Relaxed crystal structures

Sc4TeSe2 (Cmcm), relaxed in r2SCAN+rVV10:
{"group": "Cmcm", "cell": {"a": 3.811, "b": 12.596, "c": 12.82}, "sites": [["Sc", "4a", 0, 0, 0], ["Sc", "4c", 0, 0.4233, 0.25], ["Sc", "8f", 0, 0.2725, 0.6241], ["Te", "4c", 0, 0.0974, 0.25], ["Se", "8f", 0, 0.3625, 0.0584]]}

BaSc2Se4 (Cmcm), relaxed in r2SCAN+rVV10:
{"group": "Cmcm", "cell": {"a": 4.034, "b": 13.06, "c": 13.615}, "sites": [["Se", "4a", 0, 0, 0], ["Se", "4c", 0, 0.422, 0.25], ["Se", "8f", 0, 0.2659, 0.6074], ["Ba", "4c", 0, 0.1087, 0.25], ["Sc", "8f", 0, 0.3646, 0.0654]]}

KZr2Se4 (Cmcm), relaxed in r2SCAN+rVV10:
{"group": "Cmcm", "cell": {"a": 3.942, "b": 12.955, "c": 13.592}, "sites": [["Se", "4a", 0, 0, 0], ["Se", "4c", 0, 0.4216, 0.25], ["Se", "8f", 0, 0.2682, 0.61], ["K", "4c", 0, 0.1098, 0.25], ["Zr", "8f", 0, 0.3695, 0.0643]]}

TlZr2Se4 (Cmcm), relaxed in r2SCAN+rVV10:
{"group": "Cmcm", "cell": {"a": 3.909, "b": 13.057, "c": 13.617}, "sites": [["Se", "4a", 0, 0, 0], ["Se", "4c", 0, 0.4193, 0.25], ["Se", "8f", 0, 0.269, 0.6112], ["Tl", "4c", 0, 0.1005, 0.25], ["Zr", "8f", 0, 0.367, 0.0634]]}

KZr2Se4 (Cmcm), relaxed in r2SCAN+rVV10:
{"group": "Cmcm", "cell": {"a": 3.854, "b": 17.17, "c": 12.429}, "sites": [["K", "4a", 0, 0, 0], ["Se", "4c", 0, 0.0885, 0.25], ["Se", "4c", 0, 0.7827, 0.25], ["Se", "8f", 0, 0.3465, 0.0076], ["Zr", "8f", 0, 0.2105, 0.1248]]}

ZrSe2 (Cmcm), relaxed in r2SCAN+rVV10:
{"group": "Cmcm", "cell": {"a": 3.768, "b": 13.843, "c": 12.331}, "sites": [["Se", "4c", 0, 0.0465, 0.25], ["Se", "4c", 0, 0.7801, 0.25], ["Se", "8f", 0, 0.3692, 0.0209], ["Zr", "8f", 0, 0.1865, 0.1152]]}

KHf2Se4 (Cmcm), relaxed in r2SCAN+rVV10:
{"group": "Cmcm", "cell": {"a": 3.823, "b": 17.12, "c": 12.267}, "sites": [["K", "4a", 0, 0, 0], ["Se", "4c", 0, 0.0889, 0.25], ["Se", "4c", 0, 0.7827, 0.25], ["Se", "8f", 0, 0.3456, 0.0078], ["Hf", "8f", 0, 0.2106, 0.1251]]}

TlHf2Se4 (Cmcm), relaxed in r2SCAN+rVV10:
{"group": "Cmcm", "cell": {"a": 3.777, "b": 17.323, "c": 12.234}, "sites": [["Tl", "4a", 0, 0, 0], ["Se", "4c", 0, 0.0902, 0.25], ["Se", "4c", 0, 0.7819, 0.25], ["Se", "8f", 0, 0.3449, 0.0103], ["Hf", "8f", 0, 0.2103, 0.1236]]}

KZr2Se3S (Cmcm), relaxed in r2SCAN+rVV10:
{"group": "Cmcm", "cell": {"a": 3.78, "b": 17.374, "c": 12.215}, "sites": [["K", "4a", 0, 0, 0], ["Se", "4c", 0, 0.0857, 0.25], ["S", "4c", 0, 0.7665, 0.25], ["Se", "8f", 0, 0.3462, 0.0155], ["Zr", "8f", 0, 0.2081, 0.1245]]}

KZr2Se3S (Cmcm), relaxed in r2SCAN+rVV10:
{"group": "Cmcm", "cell": {"a": 3.848, "b": 17.101, "c": 12.392}, "sites": [["K", "4a", 0, 0, 0], ["S", "4c", 0, 0.0971, 0.25], ["Se", "4c", 0, 0.7841, 0.25], ["Se", "8f", 0, 0.3471, 0.0074], ["Zr", "8f", 0, 0.2101, 0.1257]]}

RbZr2SeS3 (Cmcm), relaxed in r2SCAN+rVV10:
{"group": "Cmcm", "cell": {"a": 3.712, "b": 17.31, "c": 12.186}, "sites": [["Rb", "4a", 0, 0, 0], ["Se", "4c", 0, 0.0918, 0.25], ["S", "4c", 0, 0.7757, 0.25], ["S", "8f", 0, 0.3398, 0.005], ["Zr", "8f", 0, 0.2141, 0.1229]]}

KHf2Se4 (P21/m), relaxed in r2SCAN+rVV10:
{"group": "P2_1/m", "cell": {"a": 6.494, "b": 7.492, "c": 8.313, "beta": 104.84}, "sites": [["K", "2e", 0.316, 0.25, 0.4944], ["Hf", "2a", 0, 0, 0], ["Hf", "2e", 0.4983, 0.25, 0.0016], ["Se", "2e", 0.0992, 0.25, 0.8036], ["Se", "2e", 0.8936, 0.25, 0.1965], ["Se", "4f", 0.3989, 0.5017, 0.1981]]}

KHf2Se4 (Pnma), relaxed in r2SCAN+rVV10:
{"group": "Pnma", "cell": {"a": 12.389, "b": 3.774, "c": 14.511}, "sites": [["K", "4c", 0.2333, 0.25, 0.1808], ["Hf", "4c", 0.0538, 0.25, 0.3993], ["Hf", "4c", 0.0762, 0.25, 0.9047], ["Se", "4c", 0.0961, 0.25, 0.5759], ["Se", "4c", 0.2973, 0.25, 0.8637], ["Se", "4c", 0.3766, 0.25, 0.5286], ["Se", "4c", 0.4728, 0.25, 0.2821]]}

KZr2Se4 (P21/m), relaxed in r2SCAN+rVV10:
{"group": "P2_1/m", "cell": {"a": 6.543, "b": 7.573, "c": 8.326, "beta": 104.83}, "sites": [["K", "2e", 0.3168, 0.25, 0.494], ["Zr", "2a", 0, 0, 0], ["Zr", "2e", 0.4986, 0.25, 0.002], ["Se", "2e", 0.0986, 0.25, 0.8018], ["Se", "2e", 0.8944, 0.25, 0.1986], ["Se", "4f", 0.3998, 0.502, 0.2002]]}

KZr2Se4 (Pnma), relaxed in r2SCAN+rVV10:
{"group": "Pnma", "cell": {"a": 12.489, "b": 3.802, "c": 14.653}, "sites": [["K", "4c", 0.2336, 0.25, 0.1808], ["Zr", "4c", 0.054, 0.25, 0.3991], ["Zr", "4c", 0.0761, 0.25, 0.9046], ["Se", "4c", 0.0968, 0.25, 0.5755], ["Se", "4c", 0.2967, 0.25, 0.8629], ["Se", "4c", 0.3763, 0.25, 0.5289], ["Se", "4c", 0.4733, 0.25, 0.2818]]}
